Relaxed surfaces of Sr6Bi3O2 (I4/mmm)

Miller indices refer to the conventional cell with roughly a = 5.1 Å, c = 27.3 Å. A slab's termination, or an adsorbate's site, needn't be the most stable one. Unless it was free, the lattice is the bulk crystal's, which may come from another functional.

A (001) slab (3 Bi, 2 O and 6 Sr atoms), relaxed in RPBE:
11
Lattice="5.1396 0 0 0 5.1396 0 0 0 25.989" pbc="T T F"
Sr 0 0 7.788
Bi 2.57 2.57 8.06
O 0 0 10.152
Sr 2.57 0 10.653
Sr 0 2.57 10.653
Bi 2.57 2.57 12.995
Sr 2.57 0 15.336
Sr 0 2.57 15.336
O 0 0 15.837
Bi 2.57 2.57 17.929
Sr 0 0 18.201

A (001) slab with H added as an adsorbate (3 Bi, 1 H, 2 O and 6 Sr atoms), relaxed in RPBE with the first 6 atoms held:
12
Lattice="5.1396 0 0 0 5.1396 0 0 0 25.989" pbc="T T F"
Sr 0 0 6.538
Bi 2.57 2.57 6.81
O 0 0 8.902
Sr 2.57 0 9.403
Sr 0 2.57 9.403
Bi 2.57 2.57 11.745
Sr 2.57 0 14.032
Sr 0 2.57 14.014
O 0.001 0 14.587
H 2.57 0 16.697
Bi 2.57 2.57 16.818
Sr 0 0 16.937

A (001) slab with H added as an adsorbate (3 Bi, 1 H, 2 O and 6 Sr atoms), relaxed in RPBE with the first 6 atoms held:
12
Lattice="5.1396 0 0 0 5.1396 0 0 0 25.989" pbc="T T F"
Sr 0 0 6.538
Bi 2.57 2.57 6.81
O 0 0 8.902
Sr 2.57 0 9.403
Sr 0 2.57 9.403
Bi 2.57 2.57 11.745
Sr 2.577 0 14.012
Sr 0.004 2.57 14.014
O 0.002 0 14.583
H 0.417 2.57 16.679
Bi 2.571 2.57 16.807
Sr 0.008 0 16.932

A (001) slab with H added as an adsorbate (3 Bi, 1 H, 2 O and 6 Sr atoms), relaxed in RPBE with the first 6 atoms held:
12
Lattice="5.1396 0 0 0 5.1396 0 0 0 25.989" pbc="T T F"
Sr 0 0 6.538
Bi 2.57 2.57 6.81
O 0 0 8.902
Sr 2.57 0 9.403
Sr 0 2.57 9.403
Bi 2.57 2.57 11.745
Sr 2.57 0 13.916
Sr 0 2.57 13.916
O 0 0 14.512
Bi 2.57 2.57 16.589
Sr 0 0 16.828
H 2.57 2.57 18.426

A (001) slab with OH added as an adsorbate (3 Bi, 1 H, 3 O and 6 Sr atoms), relaxed in RPBE with the first 6 atoms held:
13
Lattice="5.1396 0 0 0 5.1396 0 0 0 25.989" pbc="T T F"
Sr 0 0 6.538
Bi 2.57 2.57 6.81
O 0 0 8.902
Sr 2.57 0 9.403
Sr 0 2.57 9.403
Bi 2.57 2.57 11.745
Sr 0 2.561 13.97
Sr 2.57 5.133 14.005
O 0 5.13 14.562
Bi 2.57 2.56 16.888
Sr 0 5.131 16.909
O 0 2.56 17.258
H 0 2.561 18.234

A (001) slab with OH added as an adsorbate (3 Bi, 1 H, 3 O and 6 Sr atoms), relaxed in RPBE with the first 6 atoms held:
13
Lattice="5.1396 0 0 0 5.1396 0 0 0 25.989" pbc="T T F"
Sr 0 0 6.538
Bi 2.57 2.57 6.81
O 0 0 8.902
Sr 2.57 0 9.403
Sr 0 2.57 9.403
Bi 2.57 2.57 11.745
Sr 0.016 2.585 13.995
Sr 2.558 5.119 13.972
O 5.075 0.081 14.545
Bi 2.569 2.603 16.562
Sr 0.01 5.105 16.984
O 1.63 3.929 18.39
H 1.621 3.331 19.154

A (001) slab (3 Bi, 2 O and 6 Sr atoms), relaxed in r2SCAN+rVV10:
11
Lattice="5.0016 0 0 0 5.0016 0 0 0 25.8384" pbc="T T F"
Sr 0 0 7.764
Bi 2.501 2.501 8.086
O 0 0 10.121
Sr 2.501 0 10.616
Sr 0 2.501 10.616
Bi 2.501 2.501 12.919
Sr 2.501 0 15.222
Sr 0 2.501 15.222
O 0 0 15.718
Bi 2.501 2.501 17.753
Sr 0 0 18.074

A (101) slab (9 Bi, 6 O and 18 Sr atoms), relaxed in r2SCAN+rVV10:
33
Lattice="5.0016 0 0 -2.5008 13.716 0 0 0 29.3092" pbc="T T F"
Sr 0 2.856 7.707
O 2.501 3.396 7.968
Sr 2.501 5.619 8.741
Bi 2.501 8.986 8.903
Sr 0 11.392 9.215
Bi 0 0.02 9.486
Sr 2.501 2.207 10.2
Bi 0 4.689 10.716
Sr 0 8.196 11.289
O 0 10.624 11.577
Sr 2.501 11.104 11.71
Sr 0 1.764 12.621
O 2.501 2.238 12.741
Sr 2.501 4.634 13.222
Bi 2.501 8.132 13.733
Sr 0 10.578 14.2
Bi 2.501 12.804 14.655
Sr 2.501 1.314 15.109
Bi 0 3.76 15.576
Sr 0 7.259 16.087
O 0 9.655 16.568
Sr 2.501 10.128 16.689
Sr 0 0.788 17.599
O 2.501 1.268 17.732
Sr 2.501 3.696 18.02
Bi 2.501 7.203 18.593
Sr 0 9.685 19.109
Bi 2.501 11.872 19.823
Sr 2.501 0.501 20.094
Bi 0 2.906 20.406
Sr 0 6.273 20.568
O 0 8.496 21.341
Sr 2.501 9.037 21.602

A (217) slab (18 Bi, 12 O and 36 Sr atoms), relaxed in r2SCAN+rVV10:
66
Lattice="11.184 0 0 1.1184 15.5938 0 0 0 28.0714" pbc="T T F"
Sr 9.626 2.47 8.397
Bi 6.854 10.682 8.704
O 0.393 1.385 8.869
Bi 11.054 5.418 9.021
Sr 8.713 7.878 9.002
Sr 2.092 2.892 9.403
Sr 2.357 14.973 9.498
Sr 9.95 11.572 9.667
Bi 4.45 0.32 9.778
O 7.928 2.566 10.023
Sr 0.897 8.38 10.044
Sr 5.665 3.393 10.299
Bi 2.118 11.66 10.398
O 9.992 9.362 10.522
Sr 4.586 9.311 10.814
Bi 6.532 6.602 11.026
Sr 7.683 0.589 11.301
Sr 5.702 12.813 11.291
O 3.239 3.696 11.538
Sr 8.926 4.235 11.486
Sr 7.793 9.665 12
Sr 1.078 4.706 12.294
Bi 10.977 1.248 12.377
O 5.601 10.675 12.548
Bi 8.998 12.974 12.537
Sr 3.355 1.652 12.841
Bi 2.297 7.794 12.945
Sr 11.21 10.244 12.972
Sr 1.233 13.654 13.111
Sr 4.41 5.231 13.209
O 10.027 5.109 13.563
Bi 6.631 2.731 13.727
Sr 3.48 10.816 13.8
Sr 7.704 6.029 14.272
Bi 4.553 14.114 14.344
O 1.157 11.735 14.508
Sr 6.774 11.613 14.863
Sr 9.951 3.19 14.96
Sr 11.158 6.601 15.099
Bi 8.887 9.05 15.126
Sr 7.829 15.193 15.23
Bi 2.186 3.871 15.535
O 5.583 6.169 15.523
Bi 10.272 0.003 15.694
Sr 10.106 12.139 15.777
Sr 3.391 7.18 16.072
O 7.945 13.148 16.533
Sr 2.258 12.61 16.585
Sr 2.383 0.661 16.771
Sr 5.482 4.032 16.781
Bi 4.652 10.243 17.046
Sr 6.598 7.534 17.257
O 1.192 7.483 17.549
Bi 9.066 5.184 17.673
Sr 5.519 13.452 17.773
Sr 10.287 8.465 18.027
O 3.256 14.279 18.049
Bi 5.615 0.931 18.293
Sr 1.234 5.273 18.404
Sr 8.827 1.871 18.573
Sr 9.092 13.953 18.669
Sr 2.471 8.967 19.069
Bi 11.314 11.427 19.051
O 10.791 15.46 19.202
Bi 4.33 6.163 19.368
Sr 1.558 14.374 19.674

A (217) slab (27 Bi, 18 O and 54 Sr atoms), relaxed in r2SCAN+rVV10:
99
Lattice="11.184 0 0 1.1184 15.5938 0 0 0 33.8748" pbc="T T F"
O 0.553 1.347 8.37
Sr 9.71 2.431 8.367
Bi 6.797 10.803 8.762
Bi 11.04 5.488 8.94
Sr 8.685 7.957 8.925
Sr 2.38 14.964 9.215
Sr 2.08 2.862 9.284
Bi 4.475 0.286 9.73
Sr 9.938 11.654 9.691
O 7.889 2.571 9.919
Sr 0.849 8.422 10.093
Sr 5.643 3.412 10.246
O 9.932 9.426 10.453
Bi 2.092 11.747 10.497
Sr 4.559 9.333 10.902
Bi 6.566 6.624 10.997
Sr 7.713 0.583 11.173
Sr 8.956 4.194 11.393
Sr 5.632 12.863 11.382
O 3.328 3.691 11.461
Bi 11.125 1.406 11.748
Sr 7.809 9.675 11.975
Sr 1.116 4.676 12.208
O 5.575 10.719 12.604
Bi 8.961 13.018 12.591
Sr 3.335 1.642 12.783
Bi 2.276 7.803 12.985
Sr 11.243 10.365 13.032
Sr 4.453 5.226 13.195
Sr 1.126 13.974 13.347
O 10.063 4.897 13.529
Bi 6.662 2.619 13.635
Sr 3.388 10.918 13.832
Sr 7.782 5.872 14.238
Bi 4.475 14.193 14.494
O 1.125 11.877 14.574
Sr 10.044 2.821 14.793
Sr 6.71 11.527 14.83
Bi 8.948 8.965 15.022
Sr 11.197 6.412 15.145
Sr 7.797 15.163 15.325
Bi 2.233 3.699 15.447
O 5.582 6.027 15.432
Sr 10.033 12.108 15.821
Sr 3.366 6.999 16.111
Bi 11.184 15.347 16.426
O 7.815 13.056 16.519
Sr 5.569 3.943 16.689
Sr 2.247 12.639 16.736
Bi 4.474 10.107 16.937
Sr 6.701 7.575 17.139
Sr 2.26 0.677 17.186
Bi 8.947 4.867 17.449
O 1.132 7.158 17.355
Sr 5.581 13.214 17.764
Sr 10.098 8.106 18.054
Bi 5.596 0.92 18.428
O 3.365 14.186 18.443
Sr 1.151 5.051 18.55
Sr 8.935 13.802 18.73
Bi 11.183 11.249 18.853
Sr 2.237 8.687 19.044
Sr 8.968 1.798 19.082
O 7.822 8.337 19.301
Bi 4.473 6.02 19.381
Sr 1.165 14.342 19.636
Sr 5.559 9.296 20.043
Bi 1.167 2.001 20.239
O 10.068 15.316 20.346
Sr 7.821 6.24 20.527
Sr 4.494 14.988 20.68
Sr 8.888 9.849 20.843
Bi 6.671 12.411 20.889
Sr 4.494 2.978 21.092
Bi 11.17 7.196 21.284
O 3.372 9.495 21.27
Sr 7.831 15.538 21.667
Sr 1.139 10.538 21.9
Bi 7.887 3.214 22.126
O 4.501 0.929 22.414
Sr 10.057 0.426 22.481
Sr 3.315 7.35 22.492
Sr 11.3 4.037 22.702
Bi 2.381 13.589 22.878
Sr 4.388 10.881 22.973
Bi 6.855 8.466 23.377
O 10.199 10.788 23.422
Sr 2.186 1.208 23.628
Sr 8.098 11.792 23.782
O 11.123 2.049 23.956
Bi 3.354 4.334 24.144
Sr 10.193 8.56 24.184
Sr 5.749 1.758 24.591
Sr 6.567 5.249 24.66
Sr 11.446 12.256 24.95
Bi 9.092 14.726 24.935
Bi 2.151 9.411 25.112
Sr 9.303 2.189 25.508
O 7.276 3.273 25.505

A (110) slab (9 Bi, 6 O and 18 Sr atoms), relaxed in r2SCAN+rVV10:
33
Lattice="7.0734 0 0 -3.5367 13.4861 0 0 0 26.0101" pbc="T T F"
Sr 1.981 2.369 7.9
Sr 1.556 11.117 7.9
Bi 0 0 9.055
Bi -0.003 4.74 9.329
Bi 3.54 8.746 9.329
O 3.29 2.897 9.637
O 0.247 10.589 9.637
Sr 3.525 5.279 9.709
Sr 0.012 8.207 9.709
Sr 5.201 2.254 11.037
Sr -1.664 11.232 11.037
Sr 1.611 2.264 11.317
Sr 1.926 11.222 11.317
Bi 3.537 0 13.005
O -0.137 2.743 13.005
Bi 3.459 4.794 13.005
Sr -0.11 5.153 13.005
Sr 3.647 8.333 13.005
Bi 0.078 8.692 13.005
O 3.673 10.743 13.005
Sr 1.611 2.264 14.693
Sr 1.926 11.222 14.693
Sr 5.201 2.254 14.973
Sr -1.664 11.232 14.973
Sr 3.525 5.279 16.301
Sr 0.012 8.207 16.301
O 3.29 2.897 16.373
O 0.247 10.589 16.373
Bi -0.003 4.74 16.681
Bi 3.54 8.746 16.681
Bi 0 0 16.955
Sr 1.981 2.369 18.11
Sr 1.556 11.117 18.11

A (316) slab (21 Bi, 14 O and 42 Sr atoms), relaxed in r2SCAN+rVV10 with the first 33 atoms held:
77
Lattice="15.6338 0 0 6.4006 14.4636 0 0 0 28.4661" pbc="T T F"
O 19.643 10.333 12.176
Sr 7.931 5.138 12.501
Bi 11.495 12.209 12.64
Bi 11.633 0.041 12.741
Sr 11.637 6.093 12.719
Sr 14.837 13.325 12.719
Sr 14.831 1.22 12.763
Bi 2.539 2.336 12.842
Sr 18.031 8.452 12.763
Sr 6.102 9.407 12.981
O 10.024 4.212 13.306
O 17.243 6.206 13.668
Sr 5.531 1.012 13.993
Bi 9.094 8.083 14.132
Sr 9.236 1.966 14.211
Sr 12.437 9.198 14.211
Bi 15.634 10.378 14.233
Sr 15.631 4.325 14.255
Sr 18.831 11.557 14.255
Bi 6.539 12.673 14.334
Sr 3.702 5.28 14.473
O 7.624 0.085 14.798
O 14.843 2.08 15.16
Sr 9.531 11.349 15.485
Bi 6.694 3.956 15.624
Sr 13.231 0.199 15.747
Sr 10.036 5.071 15.703
Bi 13.234 6.251 15.725
Sr 16.431 7.431 15.747
Sr 13.237 12.303 15.703
Bi 4.139 8.546 15.826
Sr 1.302 1.153 15.965
O 11.624 10.422 16.29
Sr 3.018 6.091 8.211
O 4.696 7.639 8.18
Sr 6.871 7.386 8.776
O 2.497 3.968 9.379
Bi 16.347 8.196 9.533
Sr 13.192 6.848 9.647
Sr 16.457 2.165 9.744
Bi 9.882 6.026 9.706
Sr 19.639 9.313 9.659
Bi 7.289 10.575 9.894
Sr 4.515 3.292 10.388
O 0.114 0.089 10.838
Bi 14.004 4.04 11.116
Sr 10.201 9.235 11.123
Sr 20.572 12.646 11.145
Bi 7.492 1.826 11.168
Sr 10.754 3.001 11.211
Sr 17.169 5.351 11.305
Sr 14.13 9.901 11.254
Bi 4.913 6.434 11.455
O 12.479 8.286 11.552
Sr 8.45 13.449 11.628
Sr 7.183 7.307 16.838
O 18.788 12.469 16.914
Bi 10.721 14.322 17.011
Sr 7.698 0.941 17.161
Sr 17.138 10.854 17.212
Bi 10.863 2.252 17.35
Sr 14.113 3.29 17.256
Bi 17.375 4.466 17.298
Sr 10.695 8.109 17.321
Sr 5.433 11.521 17.343
O 9.119 6.203 17.628
Sr 4.718 2.999 18.078
Bi 8.345 10.181 18.572
Sr 8.41 4.127 18.722
Bi 14.985 0.266 18.76
Sr 11.629 11.442 18.807
Sr 18.075 13.907 18.819
Bi 14.921 12.559 18.933
O 6.737 2.324 19.088
Sr 8.762 13.369 19.69
Sr 6.215 0.201 20.255
O 10.938 13.116 20.286

A (215) slab (15 Bi, 10 O and 30 Sr atoms), relaxed in r2SCAN+rVV10 with the first 27 atoms held:
55
Lattice="11.184 0 0 -5.592 14.5995 0 0 0 27.7239" pbc="T T F"
Sr 2.237 1.717 11.649
O 7.829 1.275 11.832
Bi 0 4.284 11.796
O 3.355 7.292 11.759
Sr -2.237 6.851 11.942
Bi 6.71 9.573 12.024
Sr 5.592 2.145 12.683
Sr 2.237 13.634 12.762
Sr -1.118 10.39 12.896
Sr 1.118 7.279 12.975
Bi 5.592 14.451 13.634
Sr 8.947 2.574 13.716
O -1.118 8.149 13.825
O 3.355 2.132 13.899
Bi 6.71 5.141 13.862
Sr 4.474 7.707 14.008
Bi 2.237 10.43 14.09
Sr 1.118 3.002 14.749
Sr -2.237 14.49 14.828
Sr 7.829 8.136 15.041
Sr 5.592 11.247 14.962
Bi 6.71 0.708 15.7
Sr 4.474 3.43 15.782
Bi 2.237 5.997 15.928
O 5.592 9.006 15.892
O -1.118 2.989 15.965
Sr 0 8.564 16.075
Sr 2.99 0.589 8.392
O -0.614 14.054 8.394
Sr 0.068 11.946 8.916
Sr 6.537 0.778 9.529
Bi 4.368 3.487 9.536
Bi 3.309 12.789 9.529
O 1.172 0.392 9.937
Sr 2.015 5.937 9.894
Bi 0.074 8.705 10.006
Sr 10.11 1.191 10.522
Sr -4.58 12.809 10.847
Sr 5.346 6.263 11.044
Sr 3.316 9.676 11.002
Bi -1.183 13.562 11.698
Bi -2.172 11.319 16.026
Sr 10.104 0.605 16.722
Sr 8.075 4.018 16.68
Sr 1.224 12.071 16.877
Sr 3.311 9.09 17.202
Bi 2.162 1.576 17.718
Sr 0.222 4.344 17.83
O 1.064 9.889 17.787
Bi -2.131 6.794 18.187
Sr 6.884 9.503 18.195
Bi 4.519 12.092 18.195
Sr -3.423 12.935 18.808
Sr -0.753 9.692 19.332
O -2.741 10.827 19.33

A (114) slab (12 Bi, 8 O and 24 Sr atoms), relaxed in r2SCAN+rVV10:
44
Lattice="7.0734 0 0 3.5367 15.2285 0 0 0 28.4656" pbc="T T F"
O 7.073 14.435 8.381
Bi 7.073 1.002 8.83
Sr 3.537 1.385 8.913
Sr 5.267 13.249 8.968
Sr 8.88 13.249 8.968
Bi 7.073 10.336 9.332
Sr 5.377 7.585 10.155
Sr 8.77 7.585 10.155
Bi 3.537 4.672 10.293
Sr 7.073 3.983 10.397
O 3.537 12.757 10.845
O 7.073 6.326 11.231
Bi 7.073 14.589 11.913
Sr 3.537 14.884 12.037
Sr 5.317 11.527 12.104
Sr 8.83 11.527 12.104
Bi 3.537 8.676 12.666
Sr 1.793 5.81 13.213
Sr 5.28 5.81 13.213
Sr 3.537 2.492 13.301
Bi 7.073 2.829 13.587
O 7.073 11.057 13.976
O 3.537 4.616 14.49
Bi 3.537 12.843 14.878
Sr 7.073 13.18 15.164
Sr 5.33 9.862 15.252
Sr 8.817 9.862 15.252
Bi 7.073 6.997 15.8
Sr 7.073 0.789 16.428
Sr 1.78 4.145 16.362
Sr 5.293 4.145 16.362
Bi 3.537 1.084 16.553
O 3.537 9.346 17.234
O 7.073 2.916 17.621
Sr 3.537 11.689 18.068
Bi 7.073 11 18.172
Sr 5.233 8.087 18.31
Sr 8.914 8.087 18.31
Bi 3.537 5.336 19.133
Sr 1.73 2.423 19.497
Sr 5.343 2.423 19.497
Sr 7.073 14.287 19.553
Bi 3.537 14.67 19.636
O 3.537 1.237 20.084

A (318) slab (24 Bi, 16 O and 48 Sr atoms), relaxed in r2SCAN+rVV10 with the first 40 atoms held:
88
Lattice="15.6338 0 0 -4.8004 15.0705 0 0 0 28.7787" pbc="T T F"
Sr 6.036 4.413 11.974
O 11.643 5.368 11.996
Sr 3.636 11.948 11.974
Bi 7.633 7.411 12.241
Sr 11.63 2.875 12.509
O 3.624 9.454 12.487
Sr 9.23 10.41 12.509
Bi 10.972 13.455 12.847
Sr 2.331 4.062 12.889
Sr -1.898 6.035 13.026
Bi 0.294 11.713 13.067
O 12.443 0.643 13.428
Sr 4.436 7.223 13.406
Sr 2.036 14.758 13.406
Bi 8.433 2.686 13.673
O 4.424 4.729 13.919
Sr 10.03 5.685 13.941
Sr 7.63 13.22 13.941
Bi 11.772 8.73 14.279
Sr -1.67 14.408 14.321
Sr 14.536 1.31 14.458
Bi 1.094 6.988 14.499
Sr 5.236 2.498 14.838
Sr 2.836 10.033 14.838
O 8.442 10.989 14.86
Bi 4.433 13.032 15.105
O 5.224 0.004 15.351
Sr 10.83 0.96 15.373
Sr 8.43 8.495 15.373
Bi 12.572 4.005 15.711
Sr -0.869 9.683 15.753
Bi 1.894 2.263 15.931
Sr 10.535 11.656 15.89
Sr 3.636 5.308 16.27
O 9.242 6.264 16.292
Sr 1.236 12.843 16.27
Bi 5.233 8.307 16.537
Sr 9.23 3.77 16.805
O 1.223 10.349 16.783
Sr 6.83 11.305 16.805
Sr 14.139 1.688 8.127
O 14.341 3.957 8.183
Bi 2.726 10.882 8.802
Sr 0.414 5.217 8.979
Sr 4.663 13.676 9.015
Bi 10.907 1.679 9.117
O 10.228 14.777 9.348
Sr 12.573 4.684 9.533
Sr 10.12 12.296 9.623
Bi -1.509 7.832 10.03
Sr 0.853 13.39 10.165
Bi 3.475 6.078 10.277
Sr 5.163 9.088 10.523
Sr 1.21 0.531 10.587
Sr 8.002 1.449 10.603
O 10.835 10.236 10.726
Bi 6.905 12.032 10.691
O 2.986 14.182 10.836
Sr 10.883 7.739 10.96
Sr 13.195 0.043 11.097
Bi 4.489 1.355 11.393
Sr 1.5 8.815 11.45
Bi -0.665 3.094 11.533
Sr -2.718 10.639 11.776
Sr -0.05 5.079 17.003
Bi -2.103 12.624 17.245
Sr 11.366 6.903 17.329
Bi 8.377 14.363 17.386
Sr 4.472 0.604 17.682
Sr 1.983 7.979 17.818
O 9.88 1.536 17.943
Bi 5.961 3.686 18.087
O 2.031 5.482 18.052
Sr 0.823 0.117 18.192
Sr 4.864 14.269 18.176
Sr 7.703 6.63 18.256
Bi 9.391 9.64 18.502
Sr 12.013 2.328 18.613
Bi -1.259 7.886 18.749
Sr 2.746 3.422 19.155
Sr 0.293 11.034 19.246
O 2.638 0.941 19.431
Bi 1.959 14.039 19.662
Sr 8.203 2.042 19.764
Sr -3.182 10.501 19.8
Bi 10.14 4.836 19.977
O -1.475 11.761 20.596
Sr -1.273 14.03 20.652

A (219) slab (18 Bi, 12 O and 36 Sr atoms), relaxed in r2SCAN+rVV10 with the first 26 atoms held:
66
Lattice="11.184 0 0 -3.3552 16.8283 0 0 0 26.5179" pbc="T T F"
Bi 10.066 1.734 11.285
O 1.118 9.134 11.344
Bi 8.947 6.858 11.648
O 3.355 16.286 11.588
Sr 2.237 2.74 11.93
Sr -2.237 15.903 11.874
Sr -1.118 10.186 11.955
Bi 0 13.379 12.363
Sr 1.118 7.19 12.796
Sr 1.118 16.572 12.77
Sr 2.237 10.855 12.851
Bi 5.592 3.072 13.078
O 7.829 10.472 13.137
O 2.237 0.796 13.381
Bi 4.474 8.196 13.44
Sr 7.829 0.413 13.667
Sr 8.947 4.078 13.722
Sr 5.592 11.524 13.747
Bi 6.71 14.717 14.155
Sr 0 1.082 14.563
Sr 7.829 8.527 14.588
Sr -2.237 12.193 14.644
Bi 1.118 4.41 14.87
O 3.355 11.81 14.93
O 8.947 2.134 15.173
Bi 0 9.534 15.233
Bi 4.689 16.097 7.823
Sr 7.5 7.586 8.217
Sr 6.462 13.143 8.295
O 9.544 6.543 8.372
Sr 0.016 0.047 8.547
Bi 8.833 10.664 8.543
Sr -0.123 8.126 9.185
Sr -1.317 13.647 9.343
Bi 3.322 0.11 9.425
Sr 10.222 4.658 9.427
O 7.789 14.768 9.664
O 5.675 7.841 9.761
Bi 2.246 5.543 9.891
Sr 3.426 8.713 10.109
Sr 2.39 14.629 10.06
Sr 6.656 1.341 10.182
Bi 4.367 11.975 10.503
Sr 6.746 9.59 11.065
Sr 5.592 15.145 11.054
Sr 5.52 5.964 11.182
Sr 4.546 5.304 15.336
Sr 3.32 1.678 15.453
Sr 1.119 12.951 15.463
Bi 2.343 16.121 16.015
Sr 3.409 9.927 16.336
Sr 6.64 2.555 16.409
Sr 4.32 13.468 16.458
Bi 7.82 5.725 16.627
O 4.39 3.427 16.757
O -1.079 13.328 16.854
Sr -0.157 6.61 17.091
Bi 6.744 11.157 17.093
Sr 8.027 14.449 17.175
Sr 10.189 3.141 17.333
Bi 1.232 0.604 17.975
Sr -1.134 11.221 17.971
O 0.522 4.725 18.146
Sr 0.248 14.953 18.223
Sr 2.565 3.682 18.301
Bi 2.021 11.999 18.695

A (2 1 11) slab (21 Bi, 14 O and 42 Sr atoms), relaxed in r2SCAN+rVV10 with the first 31 atoms held:
77
Lattice="11.184 0 0 3.3552 18.2544 0 0 0 28.4777" pbc="T T F"
Sr 7.829 10.465 11.973
O 3.355 13.765 11.99
Bi 11.184 11.53 12.515
Sr 12.302 14.872 12.494
Bi 13.421 18.09 12.586
Sr 11.184 3.053 12.679
Bi 12.302 6.395 12.658
O 8.947 4.16 13.183
Sr 4.474 7.46 13.2
Sr 4.474 15.626 13.32
Sr 3.355 3.807 13.505
Sr 3.355 11.973 13.625
O 10.066 15.272 13.642
Sr 7.829 16.379 14.147
Bi 5.592 1.343 14.239
Bi 6.71 13.037 14.168
Sr 6.71 4.561 14.331
Bi 7.829 7.903 14.31
O 4.474 5.667 14.835
Sr 11.184 8.967 14.853
Sr 11.184 17.133 14.973
Sr 10.066 5.314 15.157
Sr 10.066 13.48 15.278
O 5.592 16.78 15.295
Bi 13.421 14.545 15.82
Sr 3.355 17.887 15.799
Bi 1.118 2.85 15.891
Sr 2.237 6.068 15.984
Bi 3.355 9.41 15.963
O 11.184 7.175 16.488
Sr 6.71 10.475 16.505
Bi 3.543 1.966 7.816
Sr 6.706 2.955 8.477
Sr 8.731 17.417 8.563
Sr 9.792 11.949 8.994
Bi 11.107 15.022 9.065
Bi 10.03 3.157 9.334
O 11.814 10.9 9.298
Sr 12.113 18.097 9.559
O 6.668 0.933 9.748
Sr 2.254 4.338 9.944
Sr 13.334 12.561 9.952
Sr 1.255 0.823 10.207
Sr 12.492 9.128 10.546
O 7.944 12.294 10.499
Sr 5.695 13.203 10.809
Bi 4.511 10.053 10.9
Bi 6.622 16.483 10.874
Bi 5.598 4.839 11.012
Sr 4.502 1.433 11.115
O 2.242 2.588 11.548
Sr 8.946 5.838 11.572
Sr 8.996 14.158 11.677
Sr 7.871 2.281 11.966
Sr 3.313 0.405 16.511
Sr 5.543 6.782 16.8
O 8.942 0.098 16.93
Sr 5.593 15.101 16.906
Sr 6.682 1.252 17.363
Bi 8.941 16.1 17.466
Bi 7.917 4.457 17.604
Bi 10.028 10.887 17.578
Sr 8.844 7.737 17.668
Sr 13.231 11.812 17.932
O 6.595 8.646 17.979
Sr 9.929 1.862 18.271
Sr 12.39 8.378 18.526
Sr 12.285 16.602 18.533
O 4.516 1.752 18.73
Sr 2.426 2.843 18.918
Bi 4.509 17.783 19.144
O 2.725 10.039 19.18
Bi 3.432 5.918 19.413
Sr 4.747 8.991 19.484
Sr 5.808 3.523 19.915
Sr 7.833 17.985 20.001
Bi 7.641 0.719 20.661

A (314) slab (21 Bi, 14 O and 42 Sr atoms), relaxed in r2SCAN+rVV10 with the first 33 atoms held:
77
Lattice="13.9422 0 0 1.7943 15.7145 0 0 0 28.2014" pbc="T T F"
O 12.138 14.533 11.923
Bi 5.539 10.511 12.117
Sr 5.048 2.607 12.213
Sr 1.791 0.591 12.32
Sr 2.688 8.449 12.32
Bi 13.942 6.368 12.561
Sr 11.254 4.287 12.802
Sr 12.151 12.144 12.802
Sr 8.894 10.128 12.909
Bi 8.404 2.224 13.005
O 3.599 13.916 13.199
O 11.241 9.86 13.463
Bi 4.641 5.838 13.657
Sr 5.946 13.649 13.753
Sr 1.791 3.775 13.859
Sr 2.688 11.633 13.859
Bi 13.045 1.694 14.101
Sr 11.254 7.471 14.342
Sr 12.151 15.328 14.342
Sr 7.997 5.455 14.449
Bi 9.301 13.265 14.545
O 2.702 9.243 14.739
O 10.343 5.187 15.003
Bi 3.744 1.164 15.196
Sr 5.048 8.975 15.293
Sr 1.791 6.959 15.399
Sr 2.688 14.816 15.399
Bi 13.942 12.735 15.641
Sr 10.357 2.797 15.882
Sr 11.254 10.654 15.882
Sr 7.099 0.781 15.989
Bi 8.404 8.592 16.085
O 1.804 4.57 16.278
Sr 4.363 14.028 7.712
O 4.646 12.029 8.706
Bi 5.445 4.141 9.097
Bi 1.852 15.613 9.15
Sr 3.602 9.843 9.206
Sr 2.772 2.073 9.368
Sr 6.91 11.995 9.553
Sr 13.131 13.472 9.789
Sr 8.705 4.017 10.037
Bi 10.226 11.704 9.981
O 3.686 7.677 10.265
Bi 6.399 15.193 10.371
Sr 2.765 5.467 10.634
Sr 5.951 7.242 10.866
Bi 14.844 10.925 10.891
Sr 3.522 13.089 10.887
O 10.479 3.001 10.983
Sr 11.521 0.992 11.209
Sr 12.059 8.968 11.245
Bi 9.296 6.952 11.515
Sr 9.725 14.758 11.534
O 2.666 2.851 11.599
O 9.482 0.538 16.603
Sr 4.217 4.345 16.667
Bi 4.646 12.151 16.686
Sr 0.627 2.396 16.992
Sr 1.884 10.136 16.956
O 1.669 0.387 17.218
Sr 10.42 6.014 17.314
Bi 13.04 8.178 17.311
Sr 7.992 11.861 17.335
Sr 11.177 13.637 17.567
Bi 7.543 3.91 17.83
O 10.256 11.426 17.937
Bi 3.716 7.399 18.221
Sr 5.237 15.086 18.164
Sr 0.811 5.631 18.412
Sr 7.032 7.109 18.648
Sr 9.376 1.315 18.834
Sr 10.34 9.26 18.995
Bi 12.09 3.49 19.052
Bi 8.498 14.963 19.104
O 9.296 7.075 19.495
Sr 9.58 5.075 20.489
